Relaxed crystal structures

CuBe3S4 (I-42m), relaxed in r2SCAN:
{"group": "I-42m", "cell": {"a": 4.905, "c": 10.095}, "sites": [["Be", "2a", 0, 0, 0], ["Be", "4d", 0, 0.5, 0.25], ["Cu", "2b", 0, 0, 0.5], ["S", "8i", 0.2631, 0.2631, 0.3691]]}

CuGe2As3 (Cc), relaxed in r2SCAN:
{"group": "Cc", "cell": {"a": 6.841, "b": 11.891, "c": 6.861, "beta": 109.19}, "sites": [["Cu", "4a", 0, 0.0835, 0], ["Ge", "4a", 0.0003, 0.2486, 0.509], ["Ge", "4a", 0.0206, 0.4179, 0.0104], ["As", "4a", 0.3654, 0.0818, 0.128], ["As", "4a", 0.3848, 0.254, 0.6248], ["As", "4a", 0.3942, 0.4224, 0.1394]]}

Sc3AsS (Pnma), relaxed in PBEsol:
{"group": "Pnma", "cell": {"a": 10.037, "b": 3.698, "c": 9.946}, "sites": [["Sc", "4c", 0.0453, 0.25, 0.8675], ["Sc", "4c", 0.8817, 0.25, 0.5651], ["Sc", "4c", 0.2231, 0.25, 0.2036], ["As", "4c", 0.3067, 0.25, 0.4994], ["S", "4c", 0.9841, 0.25, 0.3188]]}

Y3AsS2 (P-3m1), relaxed in r2SCAN:
{"group": "P-3m1", "cell": {"a": 3.989, "c": 9.707}, "sites": [["As", "1a", 0, 0, 0], ["Y", "2d", "1/3", "2/3", 0.1706], ["S", "2d", "1/3", "2/3", 0.6616], ["Y", "1b", 0, 0, 0.5]]}
